Relaxed surfaces of Mn3Ni2RhP3 (Amm2)

Miller indices refer to the conventional cell with roughly a = 3.5 Å, b = 10.2 Å, c = 6.1 Å. A slab's termination, or an adsorbate's site, needn't be the most stable one. Unless it was free, the lattice is the bulk crystal's, which may come from another functional.

A (131) slab (24 Mn, 16 Ni, 24 P and 8 Rh atoms), relaxed in RPBE with the first 36 atoms held:
72
Lattice="9.3198 0 0 0.1024 10.5519 0 0 0 22.3695" pbc="T T F"
P 3.564 2.01 5.863
P 8.275 7.286 5.863
Ni 1.347 2.063 6.148
Ni 6.058 7.339 6.148
Mn 7.847 2.014 6.325
Mn 3.238 7.29 6.325
Ni 5.326 0.695 6.547
Rh 5.407 3.355 6.529
Ni 0.717 5.971 6.547
Rh 0.798 8.631 6.529
P 0.209 3.842 6.829
Mn 7.431 5.211 6.792
P 4.92 9.118 6.829
Mn 2.823 10.487 6.792
P 0.198 0.301 6.896
Mn 2.702 4.159 6.87
P 4.909 5.577 6.896
Mn 7.413 9.435 6.87
P 6.175 1.979 8.22
P 1.566 7.255 8.22
Ni 3.815 2.01 8.255
Ni 8.526 7.285 8.255
Mn 1.139 1.906 8.661
Mn 5.85 7.182 8.661
Ni 8.035 0.629 8.757
Rh 8.057 3.368 8.762
Ni 3.426 5.905 8.757
Rh 3.449 8.644 8.762
Mn 0.801 5.236 9.095
Mn 5.513 10.512 9.095
Mn 5.366 4.066 9.194
Mn 0.758 9.342 9.194
P 2.867 0.279 9.35
P 2.916 3.783 9.332
P 7.578 5.555 9.35
P 7.627 9.059 9.332
Ni 6.508 2 10.546
Ni 1.899 7.276 10.546
P 8.853 1.958 10.57
P 4.245 7.233 10.57
Mn 3.831 1.928 10.921
Mn 8.542 7.204 10.921
Ni 1.412 0.631 11.065
Rh 1.426 3.318 11.07
Ni 6.123 5.907 11.065
Rh 6.137 8.594 11.07
Mn 3.471 5.231 11.424
Mn 8.182 10.507 11.424
Mn 8.059 4.069 11.454
Mn 3.451 9.345 11.454
P 5.549 0.28 11.623
P 5.579 3.762 11.613
P 0.94 5.556 11.623
P 0.97 9.038 11.613
P 2.212 1.942 12.99
Ni 9.23 1.99 12.97
P 6.923 7.218 12.99
Ni 4.621 7.266 12.97
Ni 4.047 0.608 13.216
Ni 8.758 5.884 13.216
Mn 6.554 1.982 13.334
Rh 4.101 3.279 13.295
Mn 1.945 7.258 13.334
Rh 8.812 8.554 13.295
Mn 6.189 5.057 13.642
Mn 1.58 10.333 13.642
Mn 1.47 4.233 13.694
Mn 6.181 9.509 13.694
P 8.225 0.192 13.918
P 8.238 3.825 13.926
P 3.616 5.468 13.918
P 3.63 9.101 13.926

A (131) slab with H added as an adsorbate (1 H, 24 Mn, 16 Ni, 24 P and 8 Rh atoms, net moment 0.4 μB), relaxed in RPBE with the first 36 atoms held:
73
Lattice="9.3198 0 0 0.1024 10.5519 0 0 0 22.3695" pbc="T T F"
P 8.26 3.795 5.922
P 3.652 9.071 5.922
P 8.252 0.176 5.965
P 3.643 5.452 5.965
Mn 1.496 4.206 6.163
Mn 6.212 5.046 6.213
Mn 6.207 9.482 6.163
Mn 1.603 10.322 6.213
Mn 6.58 1.957 6.534
Mn 1.971 7.233 6.534
Ni 4.072 0.586 6.618
Rh 4.127 3.262 6.572
Ni 8.783 5.862 6.618
Rh 8.839 8.538 6.572
P 2.235 1.926 6.886
Ni 9.254 1.97 6.919
Ni 4.646 7.246 6.919
P 6.946 7.202 6.886
P 5.569 0.253 8.22
P 5.618 3.757 8.237
P 0.961 5.529 8.22
P 1.01 9.033 8.237
Mn 8.069 4.04 8.376
Mn 3.46 9.316 8.376
Mn 3.504 5.21 8.474
Mn 8.215 10.486 8.474
Ni 1.418 0.602 8.813
Rh 1.44 3.341 8.808
Ni 6.129 5.878 8.813
Rh 6.151 8.617 8.808
Mn 3.842 1.88 8.909
Mn 8.553 7.155 8.909
Ni 6.518 1.983 9.314
P 8.878 1.953 9.35
P 4.269 7.229 9.35
Ni 1.909 7.259 9.314
P 2.901 0.254 10.488
P 2.934 3.799 10.529
P 7.625 5.529 10.482
P 7.661 9.064 10.516
Mn 5.396 4.103 10.692
Mn 0.793 9.381 10.693
Mn 0.826 5.188 10.812
Mn 5.537 10.456 10.786
Ni 8.104 0.622 11.136
Rh 8.073 3.327 11.114
Ni 3.498 5.899 11.121
Rh 3.484 8.612 11.135
Mn 1.184 1.923 11.227
Mn 5.907 7.19 11.227
Ni 3.819 2.012 11.588
Ni 8.555 7.275 11.591
P 6.24 1.899 11.717
P 1.62 7.222 11.698
P 0.226 0.295 12.99
P 0.209 3.833 13.039
Mn 7.488 5.22 13.043
P 4.991 5.549 12.963
Mn 7.407 9.413 12.984
Mn 2.736 4.189 13.061
P 4.902 9.074 13.089
Mn 2.828 10.49 13.051
Ni 5.311 0.656 13.341
Rh 5.437 3.325 13.33
Rh 0.795 8.632 13.341
Ni 0.772 5.96 13.433
Mn 3.267 7.19 13.516
Mn 7.887 1.998 13.577
Ni 1.363 2.068 13.732
Ni 6.068 7.319 13.752
P 3.578 2.006 13.994
P 8.272 7.277 13.981
H 2.253 5.776 14.19

A (131) slab with H added as an adsorbate (1 H, 24 Mn, 16 Ni, 24 P and 8 Rh atoms), relaxed in RPBE with the first 36 atoms held:
73
Lattice="9.3198 0 0 0.1024 10.5519 0 0 0 22.3695" pbc="T T F"
P 8.26 3.795 5.922
P 3.652 9.071 5.922
P 8.252 0.176 5.965
P 3.643 5.452 5.965
Mn 1.496 4.206 6.163
Mn 6.212 5.046 6.213
Mn 6.207 9.482 6.163
Mn 1.603 10.322 6.213
Mn 6.58 1.957 6.534
Mn 1.971 7.233 6.534
Ni 4.072 0.586 6.618
Rh 4.127 3.262 6.572
Ni 8.783 5.862 6.618
Rh 8.839 8.538 6.572
P 2.235 1.926 6.886
Ni 9.254 1.97 6.919
Ni 4.646 7.246 6.919
P 6.946 7.202 6.886
P 5.569 0.253 8.22
P 5.618 3.757 8.237
P 0.961 5.529 8.22
P 1.01 9.033 8.237
Mn 8.069 4.04 8.376
Mn 3.46 9.316 8.376
Mn 3.504 5.21 8.474
Mn 8.215 10.486 8.474
Ni 1.418 0.602 8.813
Rh 1.44 3.341 8.808
Ni 6.129 5.878 8.813
Rh 6.151 8.617 8.808
Mn 3.842 1.88 8.909
Mn 8.553 7.155 8.909
Ni 6.518 1.983 9.314
P 8.878 1.953 9.35
P 4.269 7.229 9.35
Ni 1.909 7.259 9.314
P 2.901 0.252 10.487
P 2.938 3.795 10.521
P 7.62 5.538 10.495
P 7.663 9.075 10.506
Mn 5.387 4.108 10.697
Mn 0.795 9.377 10.711
Mn 0.832 5.185 10.796
Mn 5.546 10.46 10.786
Ni 8.097 0.632 11.125
Rh 8.084 3.336 11.126
Ni 3.487 5.91 11.148
Rh 3.492 8.622 11.111
Mn 1.179 1.904 11.23
Mn 5.903 7.196 11.231
Ni 3.813 1.992 11.59
Ni 8.564 7.31 11.598
P 6.235 1.917 11.709
P 1.625 7.21 11.709
P 0.193 0.267 12.994
Mn 2.711 4.126 12.99
P 4.922 5.564 13.016
P 4.975 9.102 13.026
Mn 7.451 9.415 12.977
P 0.218 3.812 13.062
Mn 7.434 5.208 13.052
Mn 2.84 10.436 13.127
Ni 5.323 0.673 13.339
Rh 5.42 3.33 13.331
Ni 0.713 5.934 13.335
Rh 0.824 8.586 13.431
Mn 7.876 1.995 13.58
Mn 3.297 7.295 13.553
Ni 1.358 2.023 13.731
Ni 6.061 7.327 13.752
P 3.574 1.994 13.998
P 8.261 7.268 13.978
H 2.305 8.789 14.313

A (131) slab with S added as an adsorbate (24 Mn, 16 Ni, 24 P, 8 Rh and 1 S atoms, net moment 1.5 μB), relaxed in RPBE with the first 36 atoms held:
73
Lattice="9.3198 0 0 0.1024 10.5519 0 0 0 22.3695" pbc="T T F"
P 8.26 3.795 5.922
P 3.652 9.071 5.922
P 8.252 0.176 5.965
P 3.643 5.452 5.965
Mn 1.496 4.206 6.163
Mn 6.212 5.046 6.213
Mn 6.207 9.482 6.163
Mn 1.603 10.322 6.213
Mn 6.58 1.957 6.534
Mn 1.971 7.233 6.534
Ni 4.072 0.586 6.618
Rh 4.127 3.262 6.572
Ni 8.783 5.862 6.618
Rh 8.839 8.538 6.572
P 2.235 1.926 6.886
Ni 9.254 1.97 6.919
Ni 4.646 7.246 6.919
P 6.946 7.202 6.886
P 5.569 0.253 8.22
P 5.618 3.757 8.237
P 0.961 5.529 8.22
P 1.01 9.033 8.237
Mn 8.069 4.04 8.376
Mn 3.46 9.316 8.376
Mn 3.504 5.21 8.474
Mn 8.215 10.486 8.474
Ni 1.418 0.602 8.813
Rh 1.44 3.341 8.808
Ni 6.129 5.878 8.813
Rh 6.151 8.617 8.808
Mn 3.842 1.88 8.909
Mn 8.553 7.155 8.909
Ni 6.518 1.983 9.314
P 8.878 1.953 9.35
P 4.269 7.229 9.35
Ni 1.909 7.259 9.314
P 2.908 0.261 10.491
P 2.958 3.804 10.497
P 7.598 5.525 10.511
P 7.64 9.067 10.529
Mn 5.403 4.099 10.724
Mn 0.767 9.381 10.691
Mn 0.843 5.196 10.762
Mn 5.535 10.462 10.782
Rh 8.1 3.352 11.117
Ni 3.488 5.913 11.12
Rh 3.468 8.614 11.128
Ni 8.084 0.636 11.168
Mn 1.195 1.911 11.21
Mn 5.886 7.181 11.223
Ni 3.848 2.038 11.595
Ni 8.51 7.257 11.598
P 6.215 1.933 11.686
P 1.617 7.204 11.692
P 0.299 3.854 12.928
P 0.198 0.287 13
Mn 2.748 4.14 12.965
P 4.93 5.541 12.965
Mn 7.411 9.399 12.995
Mn 2.799 10.486 13.047
P 4.915 9.086 13.053
Mn 7.495 5.144 13.216
Ni 5.294 0.648 13.318
Ni 0.754 5.957 13.325
Rh 0.797 8.606 13.329
Rh 5.41 3.297 13.446
Mn 7.875 2.004 13.544
Mn 3.258 7.263 13.591
Ni 1.297 2.069 13.736
Ni 6.067 7.312 13.716
P 3.5 2.001 13.946
P 8.288 7.243 13.998
S 7.123 3.644 14.976

A (131) slab with S added as an adsorbate (24 Mn, 16 Ni, 24 P, 8 Rh and 1 S atoms, net moment 1.3 μB), relaxed in RPBE with the first 36 atoms held:
73
Lattice="9.3198 0 0 0.1024 10.5519 0 0 0 22.3695" pbc="T T F"
P 8.26 3.795 5.922
P 3.652 9.071 5.922
P 8.252 0.176 5.965
P 3.643 5.452 5.965
Mn 1.496 4.206 6.163
Mn 6.212 5.046 6.213
Mn 6.207 9.482 6.163
Mn 1.603 10.322 6.213
Mn 6.58 1.957 6.534
Mn 1.971 7.233 6.534
Ni 4.072 0.586 6.618
Rh 4.127 3.262 6.572
Ni 8.783 5.862 6.618
Rh 8.839 8.538 6.572
P 2.235 1.926 6.886
Ni 9.254 1.97 6.919
Ni 4.646 7.246 6.919
P 6.946 7.202 6.886
P 5.569 0.253 8.22
P 5.618 3.757 8.237
P 0.961 5.529 8.22
P 1.01 9.033 8.237
Mn 8.069 4.04 8.376
Mn 3.46 9.316 8.376
Mn 3.504 5.21 8.474
Mn 8.215 10.486 8.474
Ni 1.418 0.602 8.813
Rh 1.44 3.341 8.808
Ni 6.129 5.878 8.813
Rh 6.151 8.617 8.808
Mn 3.842 1.88 8.909
Mn 8.553 7.155 8.909
Ni 6.518 1.983 9.314
P 8.878 1.953 9.35
P 4.269 7.229 9.35
Ni 1.909 7.259 9.314
P 2.918 0.254 10.476
P 2.95 3.783 10.516
P 7.608 5.526 10.489
P 7.626 9.081 10.553
Mn 5.401 4.093 10.692
Mn 0.782 9.376 10.674
Mn 0.82 5.187 10.779
Mn 5.537 10.469 10.829
Ni 8.101 0.622 11.125
Rh 8.102 3.335 11.148
Ni 3.486 5.895 11.129
Rh 3.454 8.599 11.11
Mn 1.205 1.914 11.206
Mn 5.885 7.191 11.219
Ni 3.846 1.994 11.604
Ni 8.51 7.294 11.597
P 6.227 1.955 11.698
P 1.616 7.176 11.694
P 0.286 0.276 12.888
Mn 2.679 4.139 12.978
Mn 7.424 5.221 13.044
P 4.92 5.563 12.973
P 4.924 9.102 12.997
Mn 2.863 10.504 13.022
P 0.193 3.818 13.071
Mn 7.451 9.459 13.113
Rh 5.406 3.365 13.348
Ni 0.699 5.948 13.337
Rh 0.846 8.61 13.307
Ni 5.329 0.692 13.466
Mn 7.871 1.929 13.528
Mn 3.261 7.263 13.576
Ni 1.309 2.041 13.743
Ni 6.06 7.327 13.711
P 3.507 2.028 13.949
P 8.286 7.297 13.984
S 6.97 0.387 14.923

A (131) slab with S added as an adsorbate (24 Mn, 16 Ni, 24 P, 8 Rh and 1 S atoms), relaxed in RPBE with the first 36 atoms held:
73
Lattice="9.3198 0 0 0.1024 10.5519 0 0 0 22.3695" pbc="T T F"
P 3.564 2.01 5.863
P 8.275 7.286 5.863
Ni 1.347 2.063 6.148
Ni 6.058 7.339 6.148
Mn 7.847 2.014 6.325
Mn 3.238 7.29 6.325
Ni 5.326 0.695 6.547
Rh 5.407 3.355 6.529
Ni 0.717 5.971 6.547
Rh 0.798 8.631 6.529
P 0.209 3.842 6.829
Mn 7.431 5.211 6.792
P 4.92 9.118 6.829
Mn 2.823 10.487 6.792
P 0.198 0.301 6.896
Mn 2.702 4.159 6.87
P 4.909 5.577 6.896
Mn 7.413 9.435 6.87
P 6.175 1.979 8.22
P 1.566 7.255 8.22
Ni 3.815 2.01 8.255
Ni 8.526 7.285 8.255
Mn 1.139 1.906 8.661
Mn 5.85 7.182 8.661
Ni 8.035 0.629 8.757
Rh 8.057 3.368 8.762
Ni 3.426 5.905 8.757
Rh 3.449 8.644 8.762
Mn 0.801 5.236 9.095
Mn 5.513 10.512 9.095
Mn 5.366 4.066 9.194
Mn 0.758 9.342 9.194
P 2.867 0.279 9.35
P 2.916 3.783 9.332
P 7.578 5.555 9.35
P 7.627 9.059 9.332
P 8.848 1.947 10.579
Ni 6.532 1.993 10.555
P 4.233 7.233 10.552
Ni 1.876 7.289 10.573
Mn 3.839 1.929 10.917
Ni 6.111 5.906 11.043
Mn 8.52 7.196 10.974
Rh 6.124 8.606 11.048
Ni 1.413 0.633 11.057
Rh 1.429 3.312 11.067
Mn 3.463 5.234 11.416
Mn 8.223 10.456 11.431
Mn 8.091 4.112 11.48
Mn 3.43 9.336 11.459
P 5.553 0.277 11.61
P 5.586 3.761 11.597
P 0.931 5.548 11.605
P 0.937 9.045 11.619
Ni 9.224 1.982 12.945
P 6.914 7.238 12.947
Ni 4.611 7.267 12.905
P 2.225 1.947 12.979
Ni 4.065 0.605 13.208
Mn 6.533 1.966 13.306
Rh 4.105 3.286 13.282
Ni 8.806 5.892 13.369
Mn 2 7.213 13.387
Rh 8.862 8.552 13.424
Mn 6.197 5.086 13.601
Mn 1.605 10.348 13.629
Mn 1.487 4.229 13.704
Mn 6.194 9.475 13.673
P 8.193 0.206 13.874
P 8.205 3.787 13.909
P 3.668 5.476 13.902
P 3.65 9.092 13.898
S 0.455 7.053 15.012

A (131) slab (24 Mn, 16 Ni, 24 P and 8 Rh atoms), relaxed in RPBE with the first 36 atoms held:
72
Lattice="9.3198 0 0 0.1024 10.5519 0 0 0 22.3695" pbc="T T F"
P 8.26 3.795 5.922
P 3.652 9.071 5.922
P 8.252 0.176 5.965
P 3.643 5.452 5.965
Mn 1.496 4.206 6.163
Mn 6.212 5.046 6.213
Mn 6.207 9.482 6.163
Mn 1.603 10.322 6.213
Mn 6.58 1.957 6.534
Mn 1.971 7.233 6.534
Ni 4.072 0.586 6.618
Rh 4.127 3.262 6.572
Ni 8.783 5.862 6.618
Rh 8.839 8.538 6.572
P 2.235 1.926 6.886
Ni 9.254 1.97 6.919
Ni 4.646 7.246 6.919
P 6.946 7.202 6.886
P 5.569 0.253 8.22
P 5.618 3.757 8.237
P 0.961 5.529 8.22
P 1.01 9.033 8.237
Mn 8.069 4.04 8.376
Mn 3.46 9.316 8.376
Mn 3.504 5.21 8.474
Mn 8.215 10.486 8.474
Ni 1.418 0.602 8.813
Rh 1.44 3.341 8.808
Ni 6.129 5.878 8.813
Rh 6.151 8.617 8.808
Mn 3.842 1.88 8.909
Mn 8.553 7.155 8.909
Ni 6.518 1.983 9.314
P 8.878 1.953 9.35
P 4.269 7.229 9.35
Ni 1.909 7.259 9.314
P 2.905 0.253 10.484
P 2.946 3.794 10.514
P 7.617 5.529 10.484
P 7.657 9.07 10.514
Mn 5.397 4.107 10.698
Mn 0.789 9.384 10.698
Mn 0.829 5.181 10.792
Mn 5.54 10.457 10.792
Ni 8.106 0.628 11.134
Rh 8.084 3.333 11.123
Ni 3.498 5.904 11.134
Rh 3.475 8.608 11.123
Mn 1.187 1.917 11.232
Mn 5.898 7.193 11.232
Ni 3.829 2.005 11.582
Ni 8.54 7.281 11.582
P 6.245 1.911 11.715
P 1.636 7.187 11.715
P 0.235 0.282 12.999
Mn 2.729 4.144 12.99
P 4.946 5.558 13
Mn 7.44 9.419 12.988
P 0.227 3.822 13.061
Mn 7.457 5.202 13.063
P 4.938 9.097 13.06
Mn 2.848 10.478 13.062
Ni 5.336 0.669 13.343
Rh 5.436 3.329 13.335
Ni 0.728 5.946 13.344
Rh 0.827 8.606 13.335
Mn 7.895 1.997 13.583
Mn 3.286 7.272 13.583
Ni 1.372 2.051 13.744
Ni 6.084 7.327 13.744
P 3.585 1.997 13.989
P 8.296 7.273 13.989

A (140) slab with MnNi2P3 beyond the crystal's formula (16 Mn, 12 Ni, 18 P and 5 Rh atoms), relaxed in r2SCAN:
51
Lattice="6.0906 0 0 -3.0453 8.7637 0 0 0 25.4998" pbc="T T F"
P -2.422 8.428 7.248
P 0.728 5.913 7.508
Mn 3.169 5.838 7.573
Ni 1.61 7.931 7.666
Mn 2.349 1.28 7.846
P 3.603 3.473 7.82
Ni 1.452 3.89 7.811
Rh -0.829 7.313 8.543
P 0.569 2.44 9.196
Mn -0.646 4.612 9.153
P 3.824 0.012 9.535
Ni 4.471 2.207 9.505
Mn 0.078 0.044 9.597
Ni 1.446 6.495 9.731
Mn 2.544 4.106 10.022
P 3.704 6.336 9.996
Rh 2.225 1.411 10.651
Mn -0.502 7.483 11.341
P 0.639 5.252 11.377
Mn 0.056 2.821 11.65
P 3.824 2.812 11.683
Ni -1.562 5.067 11.676
Ni 4.505 0.578 11.758
P 0.64 0.381 12.032
Mn 2.532 6.944 12.077
Rh 2.237 4.232 12.75
Mn 2.533 1.519 13.423
P 0.64 8.083 13.468
Ni -1.585 7.887 13.742
Ni 4.529 3.397 13.824
P 3.824 5.652 13.817
Mn 0.057 5.643 13.85
P 0.639 3.212 14.123
Mn 5.588 0.981 14.159
Rh 2.225 7.053 14.85
P 3.705 2.128 15.504
Mn 2.544 4.358 15.478
Ni 1.447 1.969 15.77
Mn 0.078 8.419 15.903
Ni -1.619 6.257 15.996
P -2.266 8.452 15.966
Mn -0.645 3.852 16.348
P 0.57 6.024 16.304
Rh 5.262 1.151 16.957
Ni 1.453 4.575 17.689
P 3.603 4.991 17.68
Mn 2.35 7.185 17.655
Ni 1.61 0.533 17.834
Mn 3.169 2.627 17.927
P 0.728 2.552 17.992
P 3.669 0.037 18.253

A (140) slab with MnP3 beyond the crystal's formula (16 Mn, 10 Ni, 18 P and 5 Rh atoms), relaxed in r2SCAN:
49
Lattice="6.0906 0 0 -3.0453 8.7637 0 0 0 25.4998" pbc="T T F"
P -2.321 8.369 7.253
P 0.779 5.895 7.638
Mn 3.125 5.922 7.607
P 3.611 3.503 7.818
Ni 1.462 3.835 7.824
Mn 2.35 1.285 7.889
Rh -0.742 7.326 8.58
Mn -0.678 4.617 9.121
P 0.539 2.427 9.212
Mn 0.059 0.013 9.495
P 3.835 0.006 9.547
Ni 4.45 2.191 9.499
Ni 1.491 6.545 9.741
Mn 2.544 4.123 10.025
P 3.726 6.362 9.989
Rh 2.205 1.421 10.662
P 0.644 5.259 11.38
Mn -0.5 7.487 11.353
Ni 4.497 0.577 11.749
Mn 0.04 2.834 11.652
P 3.822 2.813 11.681
Ni -1.558 5.077 11.666
P 0.632 0.381 12.026
Mn 2.534 6.948 12.084
Rh 2.245 4.232 12.75
Mn 2.534 1.517 13.416
P 0.633 8.083 13.474
Ni 4.532 3.387 13.834
Mn 0.04 5.629 13.848
P 3.822 5.651 13.819
Ni -1.593 7.887 13.751
Mn 5.59 0.976 14.148
P 0.644 3.204 14.12
Rh 2.205 7.043 14.839
P 3.726 2.102 15.511
Mn 2.544 4.341 15.475
Ni 1.492 1.919 15.759
Ni -1.64 6.273 16.001
P -2.255 8.459 15.953
Mn 0.059 8.451 16.005
P 0.539 6.037 16.288
Mn -0.678 3.847 16.379
Rh 5.349 1.138 16.921
Mn 2.35 7.179 17.611
Ni 1.462 4.629 17.677
P 3.612 4.961 17.682
Mn 3.125 2.542 17.893
P 0.78 2.57 17.862
P 3.771 0.095 18.248

A (140) slab with Mn3Ni2P3 beyond the crystal's formula (18 Mn, 12 Ni, 18 P and 5 Rh atoms), relaxed in r2SCAN:
53
Lattice="6.0906 0 0 -3.0453 8.7637 0 0 0 25.5385" pbc="T T F"
P 0.587 2.451 7.166
Mn -0.585 4.601 7.268
P 0.761 8.711 7.538
Mn -2.925 8.663 7.552
Ni 4.603 2.089 7.675
P 3.679 6.222 7.664
Mn 2.383 4.081 7.813
Ni 1.471 6.626 7.76
Rh 2.209 1.383 8.522
Mn -0.621 7.426 9.132
P 0.619 5.298 9.295
P 3.785 2.835 9.57
Ni -1.599 5.035 9.61
Ni 4.484 0.575 9.719
Mn 0.083 2.811 9.651
P 0.663 0.366 9.974
Mn 2.561 6.929 9.989
Rh 2.213 4.234 10.674
Mn 2.519 1.528 11.358
P 0.638 8.072 11.377
P 3.822 5.633 11.731
Mn 0.054 5.65 11.725
Ni -1.575 7.867 11.66
Ni 4.501 3.396 11.766
Mn 5.574 0.992 12.071
P 0.638 3.2 12.071
Rh 2.233 7.054 12.77
P 3.683 2.145 13.468
Mn 2.528 4.352 13.468
Ni 1.456 1.949 13.773
P -2.269 8.475 13.808
Mn 0.054 8.457 13.815
Ni -1.576 6.241 13.88
Mn -0.527 3.816 14.181
P 0.638 6.035 14.162
Rh 5.258 1.11 14.865
Mn 2.56 7.179 15.55
P 3.708 4.978 15.565
Ni 1.438 4.769 15.82
Ni 1.446 0.309 15.929
Mn 3.128 2.532 15.888
P 0.74 2.509 15.969
P 3.664 0.046 16.244
Mn -0.622 6.681 16.407
Rh -0.836 3.961 17.017
Mn 5.428 1.264 17.726
Ni 1.471 7.482 17.779
Ni 1.557 3.255 17.864
P -2.412 7.886 17.875
P 0.761 5.397 18.001
Mn 3.165 5.445 17.987
Mn 2.46 0.743 18.272
P 3.632 2.893 18.374

A (140) slab (30 Mn, 20 Ni, 30 P and 10 Rh atoms, net moment 8.9 μB), relaxed in r2SCAN:
90
Lattice="6.0906 0 0 0 17.5275 0 0 0 24.831" pbc="T T F"
Rh 2.206 16.092 7.363
P 0.572 2.474 7.854
P 3.648 11.219 7.864
Mn 2.576 13.44 7.852
Mn 5.504 4.627 7.954
P 3.784 17.525 8.125
P 0.769 8.718 8.231
Mn 0.093 17.468 8.223
Ni 4.58 2.114 8.342
Mn 3.173 8.663 8.25
P 3.675 6.226 8.355
Ni 1.573 10.852 8.375
P 0.576 14.962 8.434
Ni 4.488 15.353 8.433
Mn 2.382 4.094 8.497
Ni 1.468 6.64 8.46
Mn 5.463 12.805 8.519
Rh 2.204 1.407 9.218
Rh 5.263 10.135 9.221
Mn 5.468 7.43 9.835
P 0.618 5.303 9.987
P 3.681 14.048 10.023
Mn 2.47 16.227 9.969
Mn 0.069 2.812 10.339
P 3.782 2.838 10.256
Ni 4.49 5.041 10.3
P 0.753 11.58 10.275
Mn 3.147 11.577 10.334
Ni 1.454 13.784 10.26
Ni 4.474 0.539 10.364
Ni 1.445 9.341 10.423
P 0.65 0.368 10.676
Mn 2.561 6.934 10.688
P 3.71 9.133 10.687
Mn 5.627 15.683 10.675
Rh 2.21 4.233 11.355
Rh 5.276 12.993 11.377
Mn 2.524 1.536 12.04
P 0.627 8.075 12.074
Mn 5.558 10.29 12.067
P 3.686 16.843 12.07
Ni 4.505 3.407 12.445
Mn 0.053 5.643 12.415
P 3.814 5.643 12.415
Ni 4.505 7.879 12.386
Ni 1.467 12.153 12.428
P 0.8 14.407 12.415
Mn 3.101 14.407 12.415
Ni 1.467 16.661 12.402
Mn 5.558 0.996 12.764
P 0.627 3.212 12.757
Mn 2.524 9.751 12.791
P 3.686 11.971 12.761
Rh 2.21 7.053 13.476
Rh 5.276 15.821 13.454
P 3.71 2.153 14.144
Mn 2.561 4.353 14.143
P 0.65 10.918 14.155
Mn 5.627 13.131 14.156
Ni 1.445 1.946 14.408
Ni 4.49 6.246 14.531
Mn 0.069 8.475 14.492
Ni 4.474 10.748 14.467
Mn 3.147 17.237 14.496
P 3.782 8.449 14.575
Ni 1.454 15.03 14.571
P 0.753 17.234 14.556
P 0.618 5.984 14.844
P 3.681 14.766 14.808
Mn 2.47 12.587 14.862
Mn 5.468 3.857 14.996
Rh 5.263 1.152 15.61
Rh 2.204 9.88 15.613
Mn 2.382 7.193 16.334
Mn 5.463 16.009 16.312
Ni 1.468 4.647 16.371
Ni 4.488 13.461 16.398
P 0.576 13.852 16.397
Ni 1.573 0.435 16.456
P 3.675 5.061 16.476
Ni 4.58 9.173 16.489
P 0.769 2.568 16.6
Mn 3.173 2.624 16.581
Mn 0.093 11.346 16.608
P 3.784 11.289 16.706
Mn 5.504 6.66 16.877
P 3.648 0.067 16.967
P 0.572 8.813 16.977
Mn 2.576 15.374 16.979
Rh 2.206 12.722 17.468

A (140) slab with Mn4P6Rh beyond the crystal's formula (16 Mn, 8 Ni, 18 P and 5 Rh atoms), relaxed in r2SCAN:
47
Lattice="6.0906 0 0 -3.0453 8.7637 0 0 0 25.4998" pbc="T T F"
P -2.295 8.418 7.277
Mn 3.146 6.011 7.616
P 0.764 5.902 7.69
Mn 2.32 1.418 7.933
P 3.659 3.61 7.858
Rh -0.72 7.378 8.617
Mn -0.563 4.623 9.132
P 0.544 2.435 9.284
Mn 0.05 0.016 9.524
P 3.857 0.039 9.544
Ni 4.453 2.246 9.517
Ni 1.492 6.515 9.736
Mn 2.401 4.066 9.854
P 3.725 6.358 9.994
Rh 2.219 1.411 10.695
P 0.634 5.25 11.375
Mn -0.509 7.487 11.351
Ni -1.575 5.072 11.649
Mn 0.03 2.827 11.687
P 3.807 2.847 11.665
Ni 4.494 0.572 11.757
P 0.627 0.38 12.035
Mn 2.53 6.935 12.078
Rh 2.237 4.232 12.75
Mn 2.531 1.529 13.422
P 0.627 8.084 13.465
Ni -1.596 7.892 13.743
Mn 0.03 5.636 13.814
P 3.807 5.618 13.835
Ni 4.516 3.392 13.851
Mn 5.581 0.977 14.149
P 0.634 3.213 14.126
Rh 2.219 7.053 14.805
P 3.725 2.106 15.507
Mn 2.401 4.397 15.646
Ni 1.492 1.949 15.764
Ni -1.638 6.218 15.983
P -2.234 8.425 15.956
Mn 0.051 8.447 15.977
P 0.544 6.028 16.216
Mn -0.564 3.841 16.368
Rh 5.37 1.086 16.884
P 3.659 4.854 17.642
Mn 2.32 7.046 17.567
P 0.764 2.563 17.81
Mn 3.146 2.453 17.884
P 3.795 0.046 18.224

A (140) slab with Mn3P3 beyond the crystal's formula (18 Mn, 10 Ni, 18 P and 5 Rh atoms), relaxed in r2SCAN:
51
Lattice="6.0906 0 0 -3.0453 8.7637 0 0 0 25.5385" pbc="T T F"
P -2.434 8.453 7.22
Mn -0.481 1.867 7.267
P 0.758 5.852 7.631
Mn 3.123 5.939 7.568
P 3.693 3.415 7.664
Ni 1.484 3.781 7.784
Mn 2.385 1.297 7.898
Rh -0.772 7.348 8.53
Mn -0.656 4.608 9.117
P 0.607 2.496 9.362
P 3.802 0.001 9.56
Ni 4.479 2.184 9.585
Mn -2.991 8.755 9.586
Ni 1.459 6.542 9.718
Mn 2.576 4.126 9.999
P 3.717 6.348 9.957
Rh 2.21 1.422 10.703
P 0.635 5.258 11.384
Mn -0.523 7.482 11.352
Ni -1.579 5.071 11.646
Mn 0.032 2.843 11.735
P 3.824 2.818 11.73
Ni 4.494 0.574 11.767
P 0.625 0.382 12.067
Mn 2.519 6.937 12.069
Rh 2.239 4.232 12.77
Mn 2.519 1.527 13.47
P 0.625 8.083 13.472
Mn 0.032 5.621 13.804
P 3.824 5.647 13.809
Ni -1.597 7.891 13.772
Ni 4.511 3.394 13.893
Mn 5.567 0.983 14.187
P 0.635 3.207 14.155
Rh 2.21 7.042 14.836
Mn 2.576 4.339 15.54
P 3.717 2.116 15.582
Ni 1.459 1.923 15.822
Ni -1.611 6.281 15.954
P -2.288 8.464 15.979
Mn 0.054 8.474 15.953
P 0.607 5.969 16.176
Mn -0.657 3.857 16.422
Rh 5.319 1.116 17.01
Mn 2.385 7.167 17.641
Ni 1.484 4.684 17.755
P 0.758 2.613 17.908
P 3.692 5.049 17.875
Mn 3.123 2.526 17.971
P 3.657 0.011 18.32
Mn -0.481 6.596 18.273
